Relaxed surfaces of NbHf5C6 (C2/m)

Miller indices refer to the conventional cell with roughly a = 5.7 Å, b = 9.8 Å, c = 5.7 Å, beta = 109.5°. A slab's termination, or an adsorbate's site, needn't be the most stable one. Unless it was free, the lattice is the bulk crystal's, which may come from another functional.

A (131) slab with OH added as an adsorbate (24 C, 1 H, 20 Hf, 4 Nb and 1 O atoms), relaxed in r2SCAN with the first 24 atoms held:
50
Lattice="7.2893 0 0 2.9164 8.7467 0 0 0 21.9705" pbc="T T F"
C 9.476 6.561 6.249
C 5.065 0.744 6.28
C 0.767 2.174 6.268
C 3.639 3.609 6.273
C 6.557 5.1 6.315
C 5.114 8.055 6.272
Hf 0.013 0.007 6.358
Hf 5.816 2.908 6.357
Hf 1.465 4.36 6.352
Hf 4.375 5.831 6.352
Hf 7.286 7.303 6.353
Nb 2.913 1.457 6.46
C 2.914 1.457 8.549
C 7.288 -0.001 8.593
Hf 5.115 0.721 8.612
Hf 8.006 2.189 8.61
C 5.839 2.938 8.569
Hf 3.647 3.658 8.606
C 8.722 4.383 8.566
Nb 6.565 5.106 8.59
C 4.397 5.824 8.565
Hf 2.187 6.561 8.597
C 7.285 7.263 8.571
Hf 5.097 8.005 8.608
C 6.563 5.104 10.806
C 5.128 0.721 10.894
Hf 2.915 1.444 10.862
C 8.006 2.171 10.905
Hf 5.852 2.939 10.884
C 3.65 3.649 10.918
Hf 8.714 4.389 10.876
Hf 4.4 5.835 10.883
C 9.477 6.585 10.9
Hf 7.282 7.264 10.899
C 5.086 8.018 10.909
Nb 10.197 8.743 10.879
Nb 3.627 3.649 13.01
C 0.01 0.002 13.145
Hf 5.094 0.744 13.114
Hf 0.743 2.187 13.111
Hf 2.198 6.551 13.119
Hf 5.103 8.024 13.122
C 2.917 1.491 13.181
C 5.788 2.909 13.202
C 1.534 4.344 13.181
C 4.342 5.798 13.186
C 7.299 7.313 13.21
Hf 6.54 5.094 13.494
O 6.584 5.098 15.448
H 6.192 4.575 16.144

A (131) slab with OH added as an adsorbate (24 C, 1 H, 20 Hf, 4 Nb and 1 O atoms), relaxed in r2SCAN with the first 24 atoms held:
50
Lattice="7.2893 0 0 2.9164 8.7467 0 0 0 21.9705" pbc="T T F"
C 9.476 6.561 6.249
C 5.065 0.744 6.28
C 0.767 2.174 6.268
C 3.639 3.609 6.273
C 6.557 5.1 6.315
C 5.114 8.055 6.272
Hf 0.013 0.007 6.358
Hf 5.816 2.908 6.357
Hf 1.465 4.36 6.352
Hf 4.375 5.831 6.352
Hf 7.286 7.303 6.353
Nb 2.913 1.457 6.46
C 2.914 1.457 8.549
C 7.288 -0.001 8.593
Hf 5.115 0.721 8.612
Hf 8.006 2.189 8.61
C 5.839 2.938 8.569
Hf 3.647 3.658 8.606
C 8.722 4.383 8.566
Nb 6.565 5.106 8.59
C 4.397 5.824 8.565
Hf 2.187 6.561 8.597
C 7.285 7.263 8.571
Hf 5.097 8.005 8.608
Hf 5.845 2.91 10.843
C 5.104 0.72 10.901
Hf 2.904 1.435 10.88
C 8.017 2.185 10.892
C 3.647 3.64 10.906
Hf 8.743 4.396 10.865
C 6.575 5.105 10.87
Hf 4.377 5.853 10.88
C 9.485 6.598 10.916
Hf 7.286 7.29 10.899
C 5.072 8.018 10.925
Nb 2.917 8.71 10.933
C 7.235 0.114 13.025
Nb 3.67 3.659 12.996
Hf 5.076 0.757 13.116
Hf 0.74 2.211 13.099
Hf 6.571 5.081 13.095
C 4.408 5.653 13.098
C 2.899 1.459 13.199
C 5.797 2.925 13.184
C 1.51 4.384 13.201
C 7.284 7.287 13.248
Hf 2.229 6.578 13.268
Hf 5.059 8.001 13.264
O 3.638 7.309 14.897
H 4.018 6.533 15.326

A (131) slab (24 C, 20 Hf and 4 Nb atoms), relaxed in r2SCAN with the first 24 atoms held:
48
Lattice="7.2893 0 0 2.9164 8.7467 0 0 0 21.9705" pbc="T T F"
C 9.476 6.561 6.249
C 5.065 0.744 6.28
C 0.767 2.174 6.268
C 3.639 3.609 6.273
C 6.557 5.1 6.315
C 5.114 8.055 6.272
Hf 0.013 0.007 6.358
Hf 5.816 2.908 6.357
Hf 1.465 4.36 6.352
Hf 4.375 5.831 6.352
Hf 7.286 7.303 6.353
Nb 2.913 1.457 6.46
C 2.914 1.457 8.549
C 7.288 -0.001 8.593
Hf 5.115 0.721 8.612
Hf 8.006 2.189 8.61
C 5.839 2.938 8.569
Hf 3.647 3.658 8.606
C 8.722 4.383 8.566
Nb 6.565 5.106 8.59
C 4.397 5.824 8.565
Hf 2.187 6.561 8.597
C 7.285 7.263 8.571
Hf 5.097 8.005 8.608
C 5.127 0.72 10.904
Hf 2.913 1.444 10.864
C 0.722 2.165 10.9
Hf 5.844 2.913 10.859
C 3.646 3.645 10.923
Hf 8.734 4.382 10.858
C 6.562 5.103 10.878
Hf 4.38 5.844 10.862
C 9.481 6.585 10.898
Hf 7.29 7.288 10.871
C 5.08 8.025 10.906
Nb 10.201 8.743 10.873
Nb 3.646 3.644 13.011
Hf 5.098 0.741 13.117
Hf 0.742 2.192 13.112
Hf 6.548 5.096 13.112
Hf 2.191 6.549 13.116
Hf 5.101 8.019 13.118
C 0.003 0.002 13.166
C 2.921 1.494 13.196
C 5.795 2.929 13.202
C 1.495 4.359 13.192
C 4.364 5.795 13.195
C 7.292 7.288 13.225
